Relaxed point defects in Ba3TiO5 (I4/mcm)

Each is one defect in a periodic cell, named by the atoms that it adds and removes. Nearby atoms may have rearranged, and its site needn't be the most stable one. Unless it was free, the lattice is the bulk crystal's, which may come from another functional.

One O vacancy (Ba24O39Ti8, charge +2), loosely relaxed in r2SCAN:
71
Lattice="-7.3085 -7.3085 0 7.3085 -7.3085 0 0 0 11.8959" pbc="T T T"
O 0.002 -7.307 0.013
O -0.809 -12.159 1.8
O 1.002 -9.921 1.847
O -2.615 -8.312 1.848
O 4.852 -8.122 1.802
O -4.851 -6.501 1.8
O 2.614 -6.308 1.848
O -0.996 -4.695 1.845
O 0.815 -2.458 1.803
Ti 0.036 -11.008 2.939
Ti -3.7 -7.344 2.941
Ba 0.003 -7.311 2.926
Ti 3.702 -7.272 2.94
Ti -0.033 -3.609 2.94
Ba -3.655 -3.659 3.106
Ba 3.659 -3.66 3.103
Ba -7.307 -7.308 3.195
O -1.076 -10.054 4.027
O 2.749 -8.389 4.025
O -2.741 -6.231 4.023
O 1.08 -4.564 4.026
O 1.094 -11.934 4.089
O -4.623 -8.402 4.093
O 4.631 -6.217 4.089
O -1.092 -2.685 4.09
Ba -1.293 -12.223 5.944
O -3.652 -10.963 5.94
Ba 1.308 -9.65 5.945
Ba -2.337 -8.611 5.947
Ba 4.913 -8.598 5.949
O -7.305 -7.309 5.947
Ba -4.91 -6.013 5.941
Ba 2.345 -6.01 5.943
Ba -1.3 -4.972 5.944
O -3.649 -3.655 5.946
Ba 1.296 -2.397 5.948
O 0.003 -7.311 5.964
O 1.095 -11.933 7.8
O -4.621 -8.403 7.801
O 4.622 -6.21 7.802
O -1.092 -2.69 7.8
O -1.08 -10.06 7.866
O 2.752 -8.392 7.866
O -2.749 -6.227 7.864
O 1.085 -4.563 7.864
Ba 0 -0.005 8.698
Ba -3.655 -10.958 8.794
Ba -3.654 -3.653 8.792
Ti 0.038 -11.009 8.952
Ti -3.698 -7.344 8.952
Ba 0.002 -7.309 8.95
Ti 3.703 -7.276 8.951
Ti -0.032 -3.612 8.95
O 0.997 -9.918 10.044
O -2.605 -8.302 10.044
O 2.611 -6.315 10.043
O -0.995 -4.701 10.042
O -0.807 -12.163 10.09
O 4.858 -8.116 10.089
O -4.852 -6.497 10.088
O 0.811 -2.458 10.089
Ba 1.442 -12.172 11.893
O -3.649 -10.963 11.882
Ba -1.245 -9.663 11.894
Ba -4.865 -8.749 11.889
Ba 2.358 -8.556 11.892
Ba -2.355 -6.063 11.893
Ba 4.865 -5.874 11.895
Ba 1.254 -4.951 11.892
O -3.65 -3.654 11.893
Ba -1.432 -2.441 11.892

One O vacancy (Ba24O39Ti8, charge +1, atomic moments summing to 0.3 μB), loosely relaxed in r2SCAN:
71
Lattice="-7.3085 -7.3085 0 7.3085 -7.3085 0 0 0 11.8959" pbc="T T T"
O 0.003 -7.309 0.042
O -0.927 -12.069 1.834
O 4.763 -8.239 1.835
O -4.76 -6.381 1.836
O 0.933 -2.548 1.836
O 1.01 -9.933 1.861
O -2.624 -8.319 1.861
O 2.626 -6.303 1.861
O -1.003 -4.685 1.859
Ba 0.002 -7.31 2.92
Ti 0.013 -10.985 2.959
Ti -3.675 -7.321 2.959
Ti 3.679 -7.298 2.959
Ti -0.009 -3.633 2.959
Ba -7.306 -7.309 3.13
Ba -3.651 -3.655 3.061
Ba 3.655 -3.654 3.065
O -2.682 -6.254 4.049
O 1.057 -11.958 4.083
O -1.052 -9.994 4.052
O -4.648 -8.361 4.086
O 2.688 -8.364 4.051
O 4.653 -6.255 4.083
O 1.057 -4.624 4.051
O -1.052 -2.659 4.083
Ba -1.307 -12.229 5.946
O -3.652 -10.963 5.926
Ba 1.301 -9.662 5.945
Ba -2.35 -8.607 5.945
Ba 4.923 -8.616 5.945
Ba -4.917 -6.002 5.945
Ba 2.355 -6.01 5.945
Ba -1.298 -4.958 5.944
O -3.652 -3.654 5.93
Ba 1.311 -2.389 5.946
O 0.002 0 5.95
O 0.003 -7.309 5.998
O 1.063 -11.95 7.808
O -1.069 -10.012 7.841
O -4.639 -8.372 7.81
O 2.703 -8.379 7.841
O -2.7 -6.24 7.839
O 4.643 -6.248 7.807
O 1.073 -4.608 7.841
O -1.058 -2.67 7.806
Ba -3.652 -3.655 8.832
Ba 3.656 -3.656 8.838
Ba 0.003 -0.002 8.765
Ti 0.011 -10.987 8.932
Ti -3.675 -7.318 8.932
Ba 0.001 -7.309 8.93
Ti 3.68 -7.3 8.932
Ti -0.007 -3.632 8.932
O 0.994 -9.92 10.029
O -2.607 -8.301 10.029
O 2.613 -6.317 10.029
O -0.992 -4.699 10.028
O -0.916 -12.08 10.058
O 4.774 -8.229 10.056
O -4.767 -6.389 10.058
O 0.92 -2.54 10.059
Ba 1.378 -12.184 11.894
O -3.651 -10.963 11.87
Ba -1.266 -9.652 11.892
Ba -4.873 -8.684 11.893
Ba 2.346 -8.575 11.892
Ba -2.342 -6.043 11.893
Ba 4.876 -5.935 11.893
Ba 1.271 -4.965 11.893
O -3.651 -3.654 11.88
Ba -1.372 -2.434 11.893

One Ba vacancy (Ba23O40Ti8, charge -2), loosely relaxed in r2SCAN:
71
Lattice="-7.3085 -7.3085 0 7.3085 -7.3085 0 0 0 11.8959" pbc="T T T"
Ba -1.329 -9.531 0.037
Ba -4.906 -8.562 0.006
Ba 4.989 -5.984 0.005
Ba 1.161 -5.014 0.015
O -0.03 -0.041 0.273
O 0.123 -7.401 0.364
O 2.801 -6.178 1.837
O -1.112 -11.824 1.877
O 1.253 -10.182 1.857
O 4.517 -8.506 1.893
O -1.085 -4.499 1.933
O 1.193 -2.763 1.883
O -2.842 -8.557 1.965
O -4.715 -6.251 1.959
Ba -7.28 -7.294 2.91
Ba -0.077 -7.213 2.907
Ba -3.591 -3.773 2.888
Ba 3.654 -3.691 2.92
Ti 0.051 -10.949 2.97
Ti -3.671 -7.314 2.98
Ti 3.641 -7.329 2.964
Ti 0.045 -3.612 3.004
O -0.791 -9.744 4.045
O 0.846 -12.087 4.145
O 2.47 -8.124 4.099
O -2.531 -6.389 4.073
O 4.797 -6.444 4.057
O 0.897 -4.781 4.12
O -0.819 -2.454 4.109
O -4.766 -8.152 4.166
O -3.629 -10.972 5.593
O -3.625 -3.656 5.582
Ba -1.312 -12.273 5.936
Ba -2.33 -8.621 5.921
Ba 4.967 -8.618 5.919
Ba 1.322 -2.334 5.94
Ba 1.326 -9.641 5.954
Ba -4.962 -5.987 5.973
Ba 2.345 -6 5.967
Ba -1.301 -4.959 5.951
O -0.006 -14.585 6.275
O 0.002 -7.29 6.326
O -1.148 -10.151 7.745
O -4.504 -8.427 7.716
O 1.212 -11.765 7.848
O 2.859 -8.501 7.793
O -2.737 -6.196 7.828
O 4.524 -6.161 7.821
O 1.192 -4.474 7.775
O -1.115 -2.738 7.778
Ti 0.001 -10.931 8.922
Ti -3.669 -7.341 8.912
Ti 3.644 -7.314 8.92
Ti 0.047 -3.602 8.888
Ba -3.645 -10.945 8.978
Ba 7.276 -7.311 8.957
Ba -0.127 -7.244 9.017
Ba -3.56 -3.732 8.977
O -2.61 -8.386 9.936
O -4.91 -6.511 9.93
O -0.855 -12.091 10.031
O 0.764 -9.712 10.02
O 2.46 -6.437 9.987
O -0.851 -4.729 9.956
O 0.908 -2.469 10.014
O 4.795 -8.141 10.055
O 3.559 -10.834 11.513
O 3.62 -3.692 11.627
Ba 1.444 -12.29 11.859
Ba 2.37 -8.59 11.885
Ba -1.368 -2.498 11.881

One Ba vacancy (Ba23O40Ti8, charge -1, atomic moments summing to 0.8 μB), loosely relaxed in r2SCAN:
71
Lattice="-7.3085 -7.3085 0 7.3085 -7.3085 0 0 0 11.8959" pbc="T T T"
Ba -1.384 -9.63 0.001
Ba -1.292 -2.413 0.005
O 0.212 -7.411 0.274
O -0.019 -0.022 0.275
O 2.77 -6.174 1.84
O -1.127 -11.847 1.857
O 1.199 -10.166 1.851
O -2.794 -8.531 1.929
O 4.523 -8.478 1.87
O -1.055 -4.524 1.917
O 1.178 -2.73 1.867
O -4.713 -6.255 1.952
Ba -7.277 -7.301 2.948
Ba -3.584 -3.759 2.917
Ti 0.014 -10.962 2.97
Ti -3.658 -7.32 2.965
Ti 3.636 -7.318 2.958
Ba -0.057 -7.224 2.963
Ba 3.657 -3.666 2.981
Ti 0.052 -3.618 2.994
O 0.838 -12.092 4.131
O -0.843 -9.777 4.054
O -4.738 -8.198 4.14
O 2.472 -8.145 4.081
O -2.527 -6.386 4.057
O 4.779 -6.426 4.06
O 0.926 -4.769 4.11
O -0.851 -2.485 4.098
O -3.63 -3.658 5.637
O -3.637 -10.968 5.654
Ba -1.321 -12.284 5.943
Ba 1.322 -9.643 5.948
Ba -2.338 -8.613 5.939
Ba 4.959 -8.612 5.923
Ba -1.299 -4.955 5.947
Ba 1.325 -2.332 5.944
Ba -4.957 -5.993 5.952
Ba 2.35 -6.008 5.968
O -0.002 -14.6 6.231
O -0.003 -7.289 6.259
O -4.543 -8.394 7.75
O 1.189 -11.808 7.84
O -1.132 -10.133 7.757
O 2.824 -8.492 7.811
O -2.73 -6.183 7.834
O 4.541 -6.183 7.829
O 1.17 -4.508 7.794
O -1.107 -2.722 7.781
Ba -3.644 -10.933 8.945
Ti 0.002 -10.95 8.92
Ti -3.665 -7.314 8.925
Ti 3.649 -7.325 8.932
Ba 7.301 -7.307 8.906
Ba -3.564 -3.712 8.925
Ti 0.04 -3.602 8.898
Ba -0.105 -7.238 8.976
O -2.6 -8.369 9.938
O -0.88 -12.091 10.037
O 0.794 -9.76 10.036
O -4.876 -6.452 9.962
O 2.49 -6.436 10.019
O -0.872 -4.707 9.972
O 0.929 -2.48 10.026
O 4.794 -8.189 10.051
O 3.55 -10.749 11.609
O 3.636 -3.676 11.62
Ba 1.336 -12.348 11.891
Ba 2.32 -8.642 11.892
Ba -4.886 -8.542 11.893
Ba 4.951 -6.016 11.894
Ba 1.244 -4.946 11.887

One Ti vacancy (Ba24O40Ti7, charge -3, atomic moments summing to 0.9 μB), loosely relaxed in r2SCAN:
71
Lattice="-7.3085 -7.3085 0 7.3085 -7.3085 0 0 0 11.8959" pbc="T T T"
Ba -4.962 -8.616 0.037
Ba -2.346 -6.002 0.038
Ba 1.236 -12.199 0.062
Ba -1.234 -9.727 0.062
Ba 1.299 -4.955 0.055
Ba -1.299 -2.356 0.054
O -1.104 -12.067 1.64
O 1.105 -9.861 1.639
O 4.652 -8.307 1.828
O 2.658 -6.312 1.829
O -0.996 -4.649 1.819
O 0.997 -2.659 1.819
O -2.632 -8.334 1.881
O -4.677 -6.285 1.88
Ti 3.655 -7.31 2.945
Ba 0.004 -14.161 2.976
Ba -3.191 -10.96 2.979
Ba 3.192 -10.967 2.979
Ba -0.003 -7.769 2.977
Ti -3.654 -7.309 3.003
Ti 0 -3.654 2.975
O -4.653 -8.305 4.119
O 2.63 -8.334 4.065
O -2.654 -6.313 4.118
O 4.681 -6.286 4.066
O 0.994 -4.651 4.13
O -0.994 -2.657 4.13
O 1.112 -12.076 4.308
O -1.11 -9.852 4.31
Ba -1.232 -12.197 5.883
Ba 1.233 -9.729 5.884
Ba 4.962 -8.615 5.911
Ba 2.348 -6.003 5.909
Ba -1.299 -4.954 5.895
Ba 1.3 -2.356 5.896
Ba -2.379 -8.587 6.01
Ba -4.93 -6.032 6.01
O 0.009 -7.294 6.065
O 3.639 -3.664 6.061
O -3.638 -3.647 6.061
O -0.008 -0.016 6.066
O 1.019 -11.982 7.827
O -1.02 -9.945 7.829
O 2.635 -8.329 7.778
O 4.675 -6.286 7.782
O 1.017 -4.671 7.814
O -1.016 -2.641 7.814
O -4.686 -8.344 7.886
O -2.62 -6.276 7.884
Ti 0.001 -10.963 8.922
Ba 0.001 -7.296 8.921
Ti 3.655 -7.309 8.872
Ba -3.641 -3.655 8.92
Ti 0.001 -3.656 8.922
Ba 3.642 -3.655 8.921
Ba 0 -0.013 8.92
Ti -3.654 -7.309 8.972
O -1.017 -11.983 10.017
O 1.021 -9.944 10.015
O 4.687 -8.342 9.961
O 2.622 -6.278 9.963
O -1.013 -4.673 10.031
O 1.015 -2.64 10.031
O -2.633 -8.327 10.066
O -4.676 -6.288 10.063
Ba 2.378 -8.589 11.837
O -0.008 -7.296 11.787
Ba 4.932 -6.03 11.837
O -3.639 -3.662 11.78
O 3.64 -3.648 11.781
O 0.009 -0.015 11.785

One interstitial O atom (Ba24O41Ti8, charge -2), loosely relaxed in r2SCAN:
73
Lattice="-7.3085 -7.3085 0 7.3085 -7.3085 0 0 0 11.8959" pbc="T T T"
Ba -1.298 -9.71 0.009
O 3.665 -3.705 0.242
Ba 1.512 -12.476 0.301
O 0.917 -2.749 1.75
O -0.884 -12.065 1.811
O -2.7 -8.203 1.797
O 2.444 -6.425 1.838
O 0.969 -9.863 1.933
O 4.644 -8.277 1.901
O -5.459 -7.256 1.913
O -3.755 -5.518 1.926
O -0.798 -4.938 1.934
Ti -3.82 -7.162 2.837
Ba -3.701 -10.806 2.933
Ti -0.008 -10.987 2.974
Ba -0.135 -7.362 3.028
Ti 3.573 -7.252 2.973
Ti 0.049 -3.737 2.97
Ba 7.103 -7.463 3.136
Ba 3.729 -10.814 3.214
O -1.153 -10.04 4.021
O 4.533 -6.102 4.003
O 1.028 -11.902 4.144
O 1.19 -4.546 4.123
O -1.045 -2.736 4.066
O -4.567 -8.393 4.207
O 2.686 -8.282 4.176
O -2.761 -6.38 4.28
O 0.005 -7.335 5.711
O 7.227 -7.316 5.803
Ba -1.332 -12.25 5.945
Ba -2.402 -8.592 5.893
Ba -4.971 -6.054 5.911
Ba 2.342 -6.022 5.945
Ba -1.339 -5.003 5.92
Ba 1.312 -2.355 5.922
O 3.631 -10.941 5.998
Ba 1.264 -9.675 5.966
Ba 4.935 -8.631 5.997
O 3.644 -3.68 6.228
O 4.707 -6.419 7.738
O -0.876 -9.901 7.766
O 2.509 -8.278 7.845
O -4.768 -8.221 7.806
O 0.859 -4.849 7.779
O -0.955 -2.589 7.784
O 0.947 -12.104 7.871
O -2.555 -6.362 7.853
Ti -0.031 -11.005 8.946
Ba -0.026 -7.378 8.928
Ti -3.654 -7.331 8.927
Ti 3.637 -7.315 8.903
Ti -0.014 -3.695 8.875
Ba 3.647 -3.672 8.886
Ba -0.002 -0.005 8.9
Ba 3.595 -11.003 9.031
O 1.147 -2.799 9.931
O -1.252 -11.881 9.96
O -2.7 -8.484 9.961
O 4.589 -8.388 9.986
O 2.744 -6.193 10.011
O -1.068 -4.575 10.04
O 0.995 -10.05 10.08
O -4.576 -6.278 10.074
O 7.194 -7.348 11.47
O 3.675 -10.856 11.633
O 0.009 -7.376 11.599
Ba -4.977 -8.695 11.828
Ba 2.341 -8.648 11.888
Ba -2.293 -6.019 11.862
Ba 4.97 -6.028 11.888
Ba 1.295 -4.993 11.873
Ba -1.326 -2.349 11.87

One interstitial O atom (Ba24O41Ti8, charge -1, atomic moments summing to 0.9 μB), relaxed in r2SCAN:
73
Lattice="-7.3085 -7.3085 0 7.3085 -7.3085 0 0 0 11.8959" pbc="T T T"
Ba -1.308 -9.696 0.009
Ba 1.398 -12.382 0.137
O 3.655 -3.696 0.243
O -0.897 -12.072 1.828
O -2.643 -8.222 1.839
O 0.907 -2.67 1.788
O 0.958 -9.862 1.91
O 4.639 -8.281 1.888
O -5.385 -7.1 1.932
O 2.441 -6.414 1.861
O -3.974 -5.619 1.906
O -0.904 -4.852 1.917
Ba -3.679 -10.895 2.938
Ti -3.729 -7.265 2.942
Ti -0.002 -10.982 2.973
Ba -0.095 -7.343 3.029
Ti 3.567 -7.276 2.973
Ti 0.02 -3.706 2.966
Ba 7.081 -7.414 3.126
Ba 3.705 -10.826 3.184
O -1.145 -10.049 4.036
O 4.549 -6.154 4.014
O 1.043 -11.892 4.14
O 1.141 -4.566 4.104
O -1.058 -2.717 4.07
O -4.519 -8.461 4.153
O 2.694 -8.33 4.163
O -2.709 -6.382 4.227
O 0.005 -7.338 5.719
O 7.255 -7.322 5.767
Ba -1.328 -12.259 5.947
Ba -2.377 -8.612 5.928
Ba -4.972 -6.034 5.93
Ba 2.34 -6.03 5.943
Ba -1.315 -4.998 5.939
Ba 1.313 -2.368 5.931
O 3.646 -10.959 5.958
Ba 1.267 -9.674 5.971
Ba 4.935 -8.631 6.004
O 3.643 -3.686 6.216
O -0.89 -9.898 7.786
O 2.518 -8.282 7.848
O -4.765 -8.222 7.791
O -2.553 -6.369 7.839
O 4.71 -6.409 7.752
O 0.881 -4.836 7.787
O -0.938 -2.59 7.783
O 0.943 -12.098 7.855
Ti -0.023 -11.002 8.943
Ba -0.017 -7.361 8.935
Ti -3.656 -7.33 8.916
Ti 3.64 -7.315 8.908
Ti -0.001 -3.691 8.884
Ba 3.654 -3.683 8.888
Ba -0.013 -0.016 8.901
Ba 3.62 -10.989 9.026
O -1.207 -11.896 9.985
O -2.717 -8.472 9.976
O 4.6 -8.394 9.982
O 2.739 -6.205 10.025
O -1.069 -4.581 10.033
O 1.149 -2.791 9.951
O 1.015 -10.067 10.087
O -4.58 -6.269 10.055
O 7.222 -7.344 11.494
O -0.006 -7.355 11.619
O 3.671 -10.885 11.671
Ba -4.97 -8.682 11.823
Ba -2.318 -6.018 11.848
Ba 2.34 -8.638 11.886
Ba 4.958 -6.029 11.889
Ba 1.289 -4.985 11.878
Ba -1.326 -2.357 11.873

One interstitial Ba atom (Ba25O40Ti8, charge +2), loosely relaxed in r2SCAN:
73
Lattice="-7.3085 -7.3085 0 7.3085 -7.3085 0 0 0 11.8959" pbc="T T T"
Ba 2.351 -8.566 0.047
Ba -1.206 -9.675 0.052
Ba -2.329 -6.044 0.059
O -0.026 -7.333 0.342
O 1.273 -2.963 1.724
O 1.069 -10.126 1.815
O -2.919 -8.505 1.795
Ba -6.67 -7.868 1.759
O 2.776 -6.264 1.784
O -4.585 -6.169 1.837
O 4.963 -8.156 1.94
O -1.164 -4.463 1.918
O -1.02 -12.13 1.972
Ba 3.633 -10.966 2.946
Ti -3.672 -7.312 2.947
Ti 3.709 -7.281 2.944
Ti 0.003 -11.015 2.982
Ba 0.051 -7.354 2.984
Ba 3.679 -3.708 3.034
Ti 0.071 -3.643 2.953
O 2.64 -8.393 3.901
O -1.025 -9.901 3.986
O -2.485 -6.44 3.995
O 0.941 -4.788 4.046
O -0.632 -2.352 4.041
O -4.842 -8.113 4.094
O 0.944 -11.953 4.241
Ba 6.823 -6.856 4.191
O 4.427 -6.205 4.258
O -3.572 -3.685 5.653
O -3.689 -10.883 5.838
Ba 1.278 -9.666 5.869
Ba -2.345 -8.53 5.889
Ba 2.32 -6.058 5.937
Ba -1.22 -4.981 5.863
O 0.016 -7.357 6.031
Ba 1.347 -2.337 6.03
Ba 4.846 -8.77 6.064
Ba -4.862 -5.92 6.05
Ba -1.472 -12.001 6.26
O -0.013 -14.526 6.404
O -2.601 -6.251 7.688
O 1.187 -11.725 7.816
O -1.052 -9.908 7.825
O 2.716 -8.472 7.758
O 4.461 -6.182 7.84
O 1.033 -4.684 7.753
O -1.13 -2.791 7.815
O -4.538 -8.389 7.911
Ba 0.016 -7.322 8.815
Ti 0.05 -10.862 8.937
Ti 3.587 -7.36 8.912
Ba -7.271 -7.322 8.95
Ti -3.506 -7.265 8.888
Ti -0.03 -3.759 8.89
Ba 3.6 -3.743 8.886
Ba -3.645 -3.674 8.979
O -0.888 -12.019 9.95
O 4.675 -8.288 10.023
O -2.425 -8.194 10.038
O 2.453 -6.478 10.008
O -4.517 -6.233 9.972
O -0.99 -4.802 10.033
O 0.979 -2.733 9.985
O 0.945 -9.807 10.11
O -3.556 -11.056 11.527
Ba -4.623 -8.839 11.476
O -7.197 -7.314 11.503
O 3.664 -10.916 11.714
Ba 1.395 -12.178 11.768
Ba 5.007 -6.005 11.813
Ba -1.402 -2.478 11.753
Ba 1.291 -5.03 11.855

One interstitial Ti atom (Ba24O40Ti9, charge +4), loosely relaxed in r2SCAN:
73
Lattice="-7.3085 -7.3085 0 7.3085 -7.3085 0 0 0 11.8959" pbc="T T T"
Ba 1.371 -12.359 0.147
O -0.001 -7.261 0.064
O -3.718 -3.721 0.111
Ba -1.455 -2.374 0.077
O 0.223 -0.481 1.046
O -4.716 -7.018 1.636
O 1.636 -2.926 1.683
O 0.948 -9.817 1.796
O -0.892 -4.562 1.834
O -1.144 -11.826 1.902
O 2.46 -6.059 1.914
O -2.361 -8.531 2.009
O 4.476 -8.203 1.988
Ti -6.018 -8.523 2.263
Ti 0.329 -3.778 2.839
Ti -0.015 -10.816 2.939
Ba 3.527 -10.798 2.94
Ti -3.477 -7.488 2.912
Ba -0.019 -7.306 2.866
Ti 3.384 -7.176 3.009
Ba -3.458 -11.008 3.2
Ba 6.669 -6.72 3.407
O -0.07 -2.05 3.402
O 1.108 -11.973 3.779
O -4.746 -8.464 3.852
O -2.653 -6.314 3.976
O 2.352 -8.211 4.056
O 4.369 -6.19 4.216
O -0.929 -9.969 4.263
O 0.826 -4.674 4.271
O -3.566 -3.569 5.532
Ba -4.944 -5.901 5.8
O -0.056 -14.524 5.929
O -3.686 -10.891 5.89
Ba 4.84 -8.587 5.939
Ba 1.291 -9.64 6.002
Ba -1.344 -4.984 5.965
Ba 1.291 -2.309 5.98
Ba -1.354 -12.131 6.117
Ba -2.313 -8.575 6.088
Ba 2.268 -6.011 6.083
O -0.04 -7.334 6.296
O 1.116 -11.907 7.728
O -2.906 -6.094 7.656
O -1.121 -2.657 7.665
O 2.848 -8.496 7.817
O 4.636 -6.251 7.826
O -4.686 -8.359 7.902
O 1.041 -4.514 7.92
O -1.127 -10.156 7.995
Ba -0.003 -14.61 8.699
Ba 3.628 -3.733 8.722
Ti 3.726 -7.367 8.937
Ti -3.685 -7.179 8.863
Ti -0.156 -3.57 8.905
Ti 0.088 -11.095 8.99
Ba 3.598 -10.979 8.979
Ba 0.01 -7.321 8.952
O -2.495 -8.067 9.927
O 2.569 -6.445 9.973
O -1.155 -4.659 9.969
O -0.635 -12.321 10.145
O 1.055 -9.991 10.052
O 4.822 -8.205 10.121
O -4.732 -6.284 10.052
O 0.629 -2.425 10.084
O -3.551 -11.021 11.368
Ba -4.723 -8.807 11.352
Ba 1.28 -4.987 11.656
Ba -1.212 -9.645 11.758
Ba 2.331 -8.575 11.865
Ba -2.327 -6.029 11.87
Ba 4.885 -5.906 11.856

One interstitial Ti atom (Ba24O40Ti9, charge +3, atomic moments summing to 0.9 μB), loosely relaxed in r2SCAN:
73
Lattice="-7.3085 -7.3085 0 7.3085 -7.3085 0 0 0 11.8959" pbc="T T T"
Ba 1.362 -12.368 0.141
O 0.001 -7.251 0.063
Ba -1.399 -2.37 0.071
O 0.222 -0.423 1.017
O 1.487 -3.039 1.699
O 0.953 -9.862 1.762
O -2.408 -8.447 1.845
O -4.709 -6.79 1.798
O 2.582 -6.19 1.797
O -1.161 -11.819 1.92
O -1.091 -4.53 1.901
O 4.483 -8.357 2.029
Ti -6.048 -8.486 2.314
Ba -0.023 -7.28 2.841
Ba 3.539 -10.894 2.916
Ti -0.045 -10.784 2.945
Ti -3.467 -7.5 2.923
Ti 0.18 -3.713 2.873
Ti 3.414 -7.261 2.995
Ba 3.756 -3.755 3.135
Ba 6.689 -6.71 3.413
O -0.191 -2.043 3.542
O -4.678 -8.562 3.835
O 1.03 -11.896 3.901
O 2.298 -8.203 4.043
O -2.605 -6.439 4.09
O -0.967 -9.849 4.195
O 4.359 -6.235 4.203
O 0.838 -4.709 4.204
O -3.53 -3.587 5.482
Ba -4.922 -5.902 5.824
O -3.693 -10.918 5.872
Ba 4.899 -8.625 5.887
Ba 1.295 -2.326 5.95
O -0.024 -14.493 5.966
Ba 1.3 -9.637 5.99
Ba -1.314 -4.997 5.976
Ba -1.368 -12.112 6.085
Ba -2.32 -8.582 6.078
Ba 2.283 -6.014 6.058
O -0.032 -7.339 6.334
O 1.144 -11.885 7.739
O -2.886 -6.051 7.742
O -1.116 -2.643 7.696
O 2.91 -8.495 7.767
O -4.653 -8.321 7.8
O 4.656 -6.215 7.837
O 1.04 -4.512 7.89
O -1.143 -10.175 7.964
Ba -7.283 -7.288 8.71
Ba 3.614 -3.699 8.748
Ti 3.743 -7.356 8.915
Ti -3.699 -7.202 8.872
Ti -0.116 -3.555 8.909
Ti 0.092 -11.063 8.972
Ba 3.62 -10.96 9.018
Ba 0.009 -7.3 8.97
O -2.522 -8.115 9.928
O 2.566 -6.447 9.943
O 1.033 -9.897 9.987
O -1.088 -4.631 10.009
O 0.743 -2.421 10.045
O 4.836 -8.186 10.116
O -4.794 -6.376 10.067
O -0.615 -12.275 10.154
O -3.53 -11.044 11.405
Ba -4.7 -8.804 11.525
Ba -1.193 -9.661 11.74
Ba 1.3 -4.987 11.694
O 3.581 -11.014 11.858
Ba 2.344 -8.574 11.858
Ba -2.329 -6.026 11.866
Ba 4.917 -5.928 11.86

O in place of one Ba atom (Ba23O41Ti8, charge -2), loosely relaxed in r2SCAN:
72
Lattice="-7.3085 -7.3085 0 7.3085 -7.3085 0 0 0 11.8959" pbc="T T T"
Ba 1.287 -12.329 0.083
Ba -5.032 -8.612 0.085
Ba 5.006 -6.014 0.081
Ba -1.309 -2.293 0.085
O 3.646 -10.969 0.201
O 3.644 -3.657 0.195
O -0.983 -11.812 1.741
O 4.483 -8.281 1.74
O -4.509 -6.347 1.74
O 0.958 -2.818 1.741
O 0.872 -9.691 1.876
O -2.388 -8.204 1.874
O 2.37 -6.42 1.877
O -0.896 -4.937 1.878
Ba 3.644 -10.967 2.876
Ti 0.006 -10.878 2.943
Ti -3.577 -7.339 2.94
Ti 3.552 -7.293 2.945
Ti -0.03 -3.749 2.944
Ba 3.639 -3.668 2.869
Ba -0.009 -7.312 3.054
O 1.249 -11.691 3.992
O -4.385 -8.581 3.994
O 4.368 -6.056 4
O -1.272 -2.936 3.995
O -1.074 -10.056 4.153
O 2.727 -8.375 4.15
O -2.757 -6.259 4.151
O 1.049 -4.568 4.158
O 7.296 -7.314 4.938
O -0.008 -7.312 5.745
Ba -1.351 -12.343 5.803
Ba 5.016 -8.651 5.801
Ba -5.04 -5.969 5.799
Ba 1.332 -2.286 5.805
Ba 1.292 -9.669 5.96
Ba -2.359 -8.611 5.966
Ba 2.345 -6.013 5.96
Ba -1.322 -4.965 5.96
O 3.642 -10.968 6.215
O 3.645 -3.657 6.215
O 7.3 -7.315 6.437
O 0.905 -11.969 7.682
O -4.664 -8.226 7.681
O 4.644 -6.397 7.682
O -0.928 -2.66 7.683
O -0.95 -9.791 7.908
O 2.466 -8.253 7.909
O -2.487 -6.373 7.908
O 0.927 -4.836 7.901
Ti -0.02 -10.997 8.9
Ba 3.645 -10.97 8.888
Ti -3.692 -7.303 8.9
Ba -0.017 -7.312 8.896
Ti 3.675 -7.324 8.9
Ba 3.641 -3.66 8.891
Ti 0.004 -3.629 8.899
Ba 7.295 -7.314 8.988
O -1.146 -11.984 9.935
O 4.659 -8.449 9.94
O -4.681 -6.178 9.937
O 1.128 -2.64 9.935
O 1.094 -10.188 10.084
O -2.887 -8.417 10.087
O 2.86 -6.213 10.083
O -1.108 -4.437 10.087
O -0.01 -7.314 11.488
O 7.298 -7.312 11.56
Ba -1.303 -9.655 11.837
Ba 2.326 -8.615 11.839
Ba -2.348 -6.015 11.836
Ba 1.288 -4.975 11.838
